Relaxed surfaces of Ti2Sn3O10 (Pca21)

Miller indices refer to the conventional cell with roughly a = 5.6 Å, b = 23.5 Å, c = 5.2 Å. A slab's termination, or an adsorbate's site, needn't be the most stable one. Unless it was free, the lattice is the bulk crystal's, which may come from another functional.

A (100) slab (80 O, 24 Sn and 16 Ti atoms), relaxed in r2SCAN with the first 60 atoms held:
120
Lattice="5.1801 0 0 0 23.5242 0 0 0 24.8106" pbc="T T F"
O 3.571 0.072 10.161
O 4.216 4.794 10.203
O 4.179 9.444 10.173
O 2.392 11.658 10.187
O 4.202 14.251 10.168
O 3.555 18.967 10.202
O 0.129 2.249 10.312
O 2.355 6.824 10.254
O 2.463 16.422 10.312
O 0.236 20.996 10.257
Sn 1.891 1.198 10.533
Ti 0.685 5.852 10.473
Sn 0.702 15.372 10.535
Ti 1.908 20.026 10.474
Sn 0.693 10.555 10.554
Sn 3.283 12.969 11.446
Ti 4.498 3.499 11.526
Sn 3.292 8.152 11.465
Ti 3.275 17.672 11.526
Sn 4.482 22.326 11.466
O 2.826 2.528 11.743
O 5.053 7.102 11.688
O 4.945 16.7 11.746
O 2.719 21.275 11.688
O 0.965 4.557 11.797
O 1.612 9.274 11.832
O 4.982 11.866 11.813
O 1.589 14.08 11.826
O 1.626 18.73 11.797
O 0.981 23.453 11.839
O 3.555 4.557 13.013
O 4.202 9.274 12.979
O 2.392 11.866 12.997
O 4.179 14.08 12.984
O 4.216 18.73 13.013
O 3.571 23.453 12.972
O 0.236 2.528 13.068
O 2.463 7.102 13.123
O 2.355 16.7 13.065
O 0.129 21.275 13.123
Ti 1.908 3.499 13.284
Sn 0.702 8.152 13.346
Ti 0.685 17.672 13.284
Sn 1.891 22.326 13.344
Sn 0.693 12.969 13.365
Sn 4.482 1.198 14.277
Ti 3.275 5.852 14.337
Sn 3.283 10.555 14.257
Sn 3.292 15.372 14.276
Ti 4.498 20.026 14.337
O 2.719 2.249 14.499
O 5.053 16.422 14.499
O 0.981 0.072 14.65
O 1.626 4.794 14.608
O 4.945 6.824 14.557
O 1.589 9.444 14.637
O 4.982 11.658 14.624
O 1.612 14.251 14.643
O 0.965 18.967 14.608
O 2.826 20.996 14.554
O 3.457 0.07 7.24
O 3.081 4.586 7.236
O 4.282 9.46 7.224
O 4.709 18.712 7.249
O 2.14 11.806 7.265
O 4.384 14.118 7.274
O 0.356 2.489 7.401
O 2.271 16.619 7.405
O 2.069 7.171 7.479
O 0.493 21.298 7.488
Ti 1.81 3.461 7.929
Sn 0.482 8.277 7.933
Sn 0.679 12.974 7.869
Ti 0.821 17.608 7.937
Sn 2.073 22.411 7.931
Ti 3.021 5.978 8.494
Sn 3.232 10.624 8.527
Ti 4.731 20.102 8.515
Sn 4.487 1.233 8.572
Sn 3.328 15.347 8.556
O 4.752 6.791 8.821
O 3 20.934 8.821
O 2.774 2.281 8.946
O 5.019 16.422 8.929
O 0.96 0.107 9.021
O 1.606 9.481 9.021
O 4.91 11.669 9.017
O 1.672 14.248 9.014
O 1.499 4.814 9.07
O 1.088 18.959 9.092
O 4.089 4.814 15.741
O 3.678 18.959 15.719
O 3.551 0.107 15.79
O 4.196 9.481 15.79
O 2.32 11.669 15.793
O 4.262 14.248 15.797
O 0.184 2.281 15.865
O 2.429 16.422 15.882
O 2.162 6.791 15.99
O 0.41 20.934 15.989
Sn 1.897 1.233 16.238
Ti 0.431 5.978 16.317
Sn 0.642 10.624 16.284
Sn 0.738 15.347 16.255
Ti 2.141 20.102 16.296
Ti 4.4 3.461 16.882
Sn 3.072 8.277 16.877
Sn 3.269 12.974 16.942
Ti 3.411 17.608 16.874
Sn 4.663 22.411 16.879
O 4.659 7.171 17.332
O 3.083 21.298 17.323
O 2.946 2.489 17.409
O 4.861 16.619 17.406
O 4.73 11.806 17.546
O 1.794 14.118 17.537
O 0.867 0.07 17.57
O 0.491 4.586 17.574
O 1.692 9.46 17.586
O 2.119 18.712 17.562

A (110) slab (80 O, 24 Sn and 16 Ti atoms), relaxed in r2SCAN:
120
Lattice="5.1801 0 0 0 24.1866 0 0 0 26.0975" pbc="T T F"
O 4.319 10.82 7.213
O 0.463 22.806 7.389
O 3.093 20.785 7.758
O 2.013 8.736 7.878
Ti 1.929 22.083 8.196
O 1.103 1.413 8.35
O 3.057 6.244 8.336
Sn 0.512 9.931 8.288
Sn 4.808 0.141 8.408
Sn 3.512 12.264 8.365
O 5.01 13.505 8.405
O 2.041 18.381 8.513
O 2.984 23.542 8.679
O 1.708 11.461 8.755
O 4.296 16.282 8.837
O 0.405 4.333 8.97
Ti 2.924 7.89 9.192
Ti 1.887 5.285 9.344
Ti 2.958 19.717 9.309
O 3.774 1.737 9.39
O 4.684 8.663 9.413
O 2.503 13.791 9.44
Sn 0.526 17.484 9.385
O 1.544 21.071 9.647
O 4.711 19.118 9.846
Sn 2.073 0.818 10.025
O 4.353 11.426 10.035
O 1.52 6.87 10.143
Sn 0.785 12.881 10.073
O 0.382 23.73 10.199
Sn 4.684 3.26 10.391
Sn 3.423 15.337 10.368
O 2.909 4.292 10.511
O 2.158 9.185 10.607
O 1.673 16.404 10.582
O 4.194 21.382 10.713
O 1.128 2.231 11.12
O 5.041 14.327 11.136
O 2.192 19.214 11.141
Ti 0.557 20.414 11.241
O 4.192 7.034 11.268
Ti 0.528 8.138 11.276
O 2.919 23.935 11.549
Sn 3.226 10.616 11.583
O 1.6 11.867 11.646
O 4.293 16.819 11.649
Ti 4.538 22.922 11.636
O 0.307 4.636 11.845
O 4.951 9.674 12.133
O 3.747 2.489 12.158
O 2.503 14.634 12.187
O 0.987 21.893 12.198
Sn 2.043 3.611 12.353
Sn 0.774 15.735 12.372
Sn 3.238 18.307 12.653
O 4.943 19.412 12.695
Ti 4.563 6.055 12.774
O 0.984 7.224 12.805
O 4.178 12.098 12.79
O 0.322 0.029 12.893
O 2.912 5.198 13.205
O 1.588 17.315 13.308
O 3.574 22.189 13.293
Ti 1.973 23.358 13.323
O 2.353 10.001 13.402
Sn 0.648 11.107 13.445
Sn 4.633 1.615 13.744
Sn 3.364 13.678 13.725
O 1.157 2.738 13.94
O 3.577 7.52 13.899
O 5.093 14.78 13.911
O 2.361 19.74 13.965
O 2.897 0.591 14.253
O 1.703 12.595 14.449
O 0.329 5.479 14.549
Ti 1.948 6.492 14.461
O 4.191 17.547 14.452
Sn 0.636 18.798 14.514
Ti 3.118 21.275 14.822
O 1.602 22.379 14.829
Ti 3.147 9 14.856
O 3.719 2.996 14.978
O 4.782 10.2 14.957
O 2.451 15.086 14.961
O 1.604 8.032 15.385
O 4.263 13.009 15.516
O 4.748 20.228 15.49
O 0.319 0.935 15.586
Sn 2.094 1.966 15.706
Sn 0.833 14.076 15.729
O 2.972 5.683 15.898
Sn 3.375 16.533 16.024
O 4.11 22.544 15.955
Sn 4.663 4.408 16.072
O 1.763 17.988 16.062
O 2.121 10.296 16.252
O 4.134 8.342 16.45
O 1.184 3.49 16.708
Sn 3.116 11.929 16.713
O 5.093 15.622 16.658
O 2.094 20.75 16.684
Ti 0.367 9.697 16.789
Ti 4.477 24.129 16.754
Ti 0.334 21.524 16.905
O 2.995 0.894 17.127
O 1.706 13.131 17.261
O 4.299 17.952 17.342
O 0.394 5.871 17.418
O 4.631 11.032 17.584
O 3.693 3.814 17.748
Sn 2.218 5.085 17.689
O 2.42 15.908 17.693
Sn 0.922 17.15 17.732
Sn 3.103 19.483 17.81
O 0.467 23.17 17.761
Ti 4.519 7.331 17.902
O 4.603 20.677 18.219
O 0.503 8.629 18.339
O 3.053 6.608 18.709
O 1.729 18.593 18.884

A (150) slab (120 O, 36 Sn and 24 Ti atoms), relaxed in r2SCAN with the first 60 atoms held:
180
Lattice="5.1801 0 0 0 36.6539 0 0 0 24.572" pbc="T T F"
O 5.053 2.436 10.958
O 2.719 17.06 11.003
O 1.589 35.538 11.039
O 1.626 6.157 11.062
O 2.826 9.726 11.094
O 0.981 13.531 11.075
O 0.965 20.782 11.107
O 4.945 24.352 11.139
O 1.612 28.146 11.12
O 4.982 31.818 11.084
Sn 3.292 1.591 11.62
Sn 3.283 34.533 11.647
Ti 3.275 5.27 11.7
Ti 4.498 8.936 11.699
Sn 4.482 12.523 11.7
Sn 4.482 16.216 11.667
Ti 4.498 19.894 11.745
Ti 3.275 23.561 11.744
Sn 3.292 27.145 11.745
Sn 3.283 30.828 11.694
O 4.216 7.09 11.843
O 3.571 14.4 11.802
O 2.392 32.726 11.844
O 4.179 36.426 11.782
O 2.463 3.537 11.879
O 0.236 10.741 11.944
O 0.129 18.161 11.924
O 3.555 21.714 11.887
O 4.202 29.026 11.856
O 2.355 25.364 11.986
O 4.945 4.815 12.586
O 2.719 12.018 12.648
O 2.826 19.437 12.628
O 1.612 1.153 12.716
O 0.965 8.465 12.685
O 1.626 23.089 12.729
O 5.053 26.642 12.693
O 4.982 34.107 12.728
Sn 0.702 3.034 12.827
Ti 0.685 6.618 12.828
Ti 1.908 10.285 12.827
O 0.981 15.779 12.769
O 1.589 30.407 12.79
Sn 1.891 13.963 12.905
Sn 1.891 17.656 12.872
Ti 1.908 21.242 12.873
Ti 0.685 24.908 12.872
Sn 0.693 32.3 12.925
Sn 0.693 36.004 12.878
Sn 0.702 28.588 12.952
O 2.355 5.826 13.433
O 4.202 2.033 13.452
O 3.555 9.397 13.465
O 3.571 16.648 13.497
O 0.236 20.453 13.478
O 4.216 24.021 13.51
O 4.179 31.295 13.533
O 2.392 35.015 13.488
O 0.129 13.118 13.569
O 2.463 27.742 13.614
O 2.837 12.853 7.423
O 1.651 31.158 7.428
O 4.939 34.871 7.377
O 1.697 1.893 7.548
O 2.882 5.416 7.539
O 0.888 9.17 7.454
O 1.709 23.778 7.5
O 4.905 27.455 7.475
O 0.896 16.512 7.592
O 4.895 20.022 7.581
O 4.232 2.795 8.085
O 3.555 10.085 8.12
O 3.538 17.408 8.123
O 2.375 28.358 8.141
O 4.182 32.085 8.103
Sn 3.385 33.973 8.125
Ti 3.104 1.081 8.244
O 0.201 6.383 8.202
Sn 4.541 8.246 8.228
Sn 4.392 11.954 8.171
O 0.151 13.887 8.208
O 2.391 20.986 8.236
O 4.227 24.667 8.153
Sn 3.365 26.509 8.207
Sn 3.197 30.224 8.162
O 2.445 35.916 8.167
Ti 4.331 4.697 8.278
Ti 4.668 15.707 8.286
Ti 3.446 19.309 8.319
Sn 3.232 22.843 8.269
O 4.923 0.56 8.993
O 2.757 7.688 8.959
O 2.85 15.18 9.044
O 5.016 22.287 9.006
O 1.643 33.517 9.013
Ti 0.637 2.285 9.1
O 0.975 4.176 9.064
Ti 1.859 5.881 9.103
O 0.95 11.491 9.068
Ti 1.956 16.901 9.149
O 1.62 18.789 9.116
O 1.629 26.065 9.143
O 4.935 29.779 9.081
Sn 0.688 35.413 9.144
Sn 1.878 9.64 9.196
Sn 1.906 13.381 9.188
Ti 0.734 20.488 9.153
Sn 0.68 27.958 9.236
Sn 0.703 31.684 9.185
Sn 0.715 24.229 9.251
O 2.339 1.486 9.862
O 3.569 5.011 9.878
O 0.25 16.111 9.907
O 4.206 19.625 9.921
O 2.336 30.656 9.947
O 4.254 34.348 9.91
O 0.18 8.784 10.02
O 3.521 12.311 9.958
O 4.228 26.921 9.995
O 2.419 23.382 10.064
O 5.009 6.797 14.508
O 1.638 3.258 14.577
O 0.931 17.868 14.614
O 2.77 21.394 14.552
O 4.926 36.176 14.625
O 1.616 10.554 14.651
O 2.84 14.068 14.665
O 0.979 25.167 14.694
O 4.929 28.693 14.71
O 1.664 32.484 14.662
Sn 3.27 2.22 15.336
Sn 3.305 5.95 15.321
O 4.219 4.114 15.429
Ti 3.324 9.691 15.419
Ti 4.546 13.277 15.423
Sn 4.496 16.797 15.384
Sn 4.468 20.539 15.376
Sn 3.278 31.42 15.428
Sn 3.293 35.149 15.387
O 2.345 0.399 15.491
O 4.21 11.39 15.456
O 0.26 14.999 15.527
O 3.54 18.688 15.504
Ti 4.449 24.298 15.469
O 3.565 26.003 15.508
Ti 3.227 27.894 15.472
O 2.426 7.891 15.566
O 0.167 22.491 15.613
O 2.333 29.619 15.578
O 4.233 33.316 15.559
Sn 0.642 7.336 16.303
O 4.981 9.193 16.336
Ti 0.856 10.87 16.253
Ti 2.078 14.472 16.286
Sn 1.951 21.932 16.344
Ti 1.74 25.482 16.294
Ti 0.514 29.097 16.328
O 4.965 1.821 16.431
Sn 0.775 3.67 16.365
O 1.637 5.512 16.419
O 0.948 12.771 16.449
O 2.741 16.291 16.364
Sn 1.802 18.224 16.401
O 2.791 23.796 16.37
O 5.035 30.916 16.405
Sn 0.795 32.86 16.447
Sn 0.607 36.609 16.41
O 0.965 20.094 16.451
O 1.642 27.384 16.487
O 1.592 34.748 16.469
O 2.305 10.156 16.991
O 3.486 13.666 16.98
O 0.292 24.763 17.033
O 4.287 28.286 17.024
O 2.315 2.724 17.097
O 4.299 6.401 17.072
O 0.247 17.325 17.149
O 3.478 21.009 17.118
O 4.241 35.675 17.144
O 2.349 31.962 17.195

A (130) slab (120 O, 36 Sn and 24 Ti atoms), relaxed in r2SCAN:
180
Lattice="5.1801 0 0 0 28.9453 0 0 0 28.1497" pbc="T T F"
O 0.168 20.122 7.06
O 4.422 22.627 7.219
O 1.046 5.75 7.278
O 0.082 8.278 7.49
O 5.007 25.554 7.457
O 0.741 10.904 7.699
O 4.118 17.019 7.681
Sn 3.576 24.277 7.877
O 0.376 2.799 7.983
Sn 0.157 18.493 8.014
Ti 4.542 9.768 8.114
Sn 0.747 21.766 8.17
Sn 1.665 7.347 8.336
Sn 1.661 4.317 8.416
O 3.383 11.503 8.382
O 1.746 23.604 8.366
O 2.703 9.049 8.506
O 4.812 14.127 8.529
O 2.583 26.153 8.531
O 2.344 20.631 8.596
O 1.792 28.815 8.707
O 3.127 5.9 8.849
Ti 3.346 13.227 9.117
Ti 3.217 27.841 9.15
Ti 1.784 10.78 9.172
O 1.63 17.776 9.152
Sn 0.81 25.407 9.21
O 4.341 0.54 9.308
O 2.305 14.899 9.287
O 2.948 3.182 9.385
Ti 4.678 2.382 9.464
Sn 3.314 16.628 9.477
O 4.361 24.202 9.749
O 0.13 9.751 9.799
O 1.551 12.572 9.763
O 5.043 27.153 9.781
O 4.337 18.618 9.896
O 5.028 21.402 9.985
O 0.378 4.215 10.126
O 0.788 6.96 10.137
Ti 0.624 14.228 10.082
Sn 3.26 20.423 10.325
Ti 0.737 28.77 10.265
O 5.055 16.03 10.406
Sn 4.306 5.821 10.541
O 0.932 1.762 10.65
O 4.146 13.204 10.72
O 2.457 27.858 10.837
O 2.655 10.4 11.042
O 3.422 7.609 11.125
Sn 0.776 17.794 11.103
O 2.418 22.177 11.058
O 1.663 25.025 11.058
Ti 2.001 3.215 11.342
O 1.628 19.614 11.325
O 2.558 16.841 11.443
O 2.641 5.054 11.454
Sn 4.35 9.385 11.54
Sn 3.353 23.939 11.467
O 3.584 2.383 11.718
Sn 0.711 21.418 11.915
Sn 1.74 6.879 12.047
O 0.894 13.993 12.104
O 5.111 28.544 12.128
O 0.045 11.232 12.234
O 4.195 20.296 12.241
O 4.242 25.71 12.161
O 5.054 23.203 12.343
O 0.887 8.691 12.411
O 0.016 5.879 12.503
Ti 4.517 12.95 12.602
Sn 3.408 27.497 12.586
O 4.972 17.477 12.816
Sn 1.829 10.514 12.946
O 3.526 14.692 13.015
Sn 0.782 25.001 12.99
O 1.626 3.068 13.134
Ti 3.301 16.521 13.233
O 2.525 0.355 13.298
O 2.766 12.319 13.253
O 3.483 9.379 13.404
O 2.472 23.917 13.356
O 1.671 26.784 13.417
Ti 3.35 2.054 13.555
O 1.67 21.129 13.69
O 2.757 6.557 13.812
Ti 1.853 14.008 13.822
O 2.394 18.241 13.823
O 4.228 3.773 14.095
O 1.638 15.881 14.055
Sn 3.354 20.03 14.09
Sn 0.764 28.569 14.06
O 4.984 1.413 14.327
Ti 4.444 5.646 14.327
O 0.167 13.097 14.338
O 4.26 27.47 14.459
Ti 0.76 17.6 14.594
O 0.893 10.274 14.746
O 4.261 21.815 14.733
O 5.062 24.682 14.794
Ti 0.711 3.133 14.917
O 0.176 7.334 14.897
O 5.115 19.299 14.852
O 4.216 16.586 15.016
O 0.936 4.962 15.135
Sn 4.419 9.14 15.204
Sn 3.372 23.598 15.16
O 2.382 2.177 15.333
Ti 1.927 6.704 15.547
O 2.606 13.775 15.647
Sn 0.818 21.102 15.564
O 3.477 10.963 15.738
O 2.464 25.396 15.807
O 2.635 8.421 15.916
O 1.605 28.303 15.909
O 3.484 5.661 16.046
O 2.521 20.056 16.022
O 1.652 22.889 15.989
Sn 4.33 12.774 16.103
Sn 3.301 27.181 16.235
O 0.994 17.271 16.432
Sn 1.76 10.269 16.61
O 5.148 2.813 16.707
O 0.051 14.6 16.696
Sn 0.763 24.66 16.683
O 4.218 0.04 16.825
Ti 4.591 16.439 16.808
Sn 3.366 1.86 17.047
O 0.832 12.045 17.025
O 0.065 9.254 17.107
O 4.253 23.574 17.092
O 5.008 26.422 17.092
O 5.047 20.741 17.313
O 1.556 6.45 17.43
O 3.522 17.892 17.5
Sn 1.716 13.833 17.608
O 2.465 3.623 17.743
Sn 0.67 28.176 17.824
Ti 3.327 19.83 17.885
O 3.378 12.693 18.012
O 2.968 15.439 18.023
Ti 3.214 5.426 18.067
O 2.438 27.198 18.165
O 1.747 1.036 18.254
O 4.142 7.082 18.387
O 2.72 9.903 18.351
O 2.452 21.447 18.368
O 1.771 24.397 18.401
Sn 0.724 3.025 18.673
Ti 2.088 17.271 18.685
O 0.358 16.472 18.765
O 1.751 19.114 18.841
O 4.895 4.755 18.862
Sn 3.4 23.192 18.94
O 4.22 1.878 18.998
Ti 0.756 6.427 19.033
Ti 4.374 8.874 18.978
Ti 0.627 20.758 19
O 0.537 13.754 19.301
O 4.382 19.784 19.443
O 2.222 5.527 19.621
O 0.113 10.605 19.644
O 5.173 22.446 19.618
O 4.934 27.969 19.553
Sn 4.251 15.337 19.733
O 0.793 8.151 19.768
Sn 4.255 12.307 19.813
O 4.336 24.995 19.784
Ti 1.952 9.886 20.035
Sn 3.337 26.834 19.979
Sn 2.747 1.16 20.136
O 2.966 16.854 20.167
Sn 0.986 24.322 20.272
O 1.528 2.635 20.469
O 3.331 8.75 20.451
O 2.672 11.376 20.66
O 2.416 23.045 20.693
O 3.636 13.904 20.871
O 1.832 25.972 20.93
O 2.758 28.477 21.09
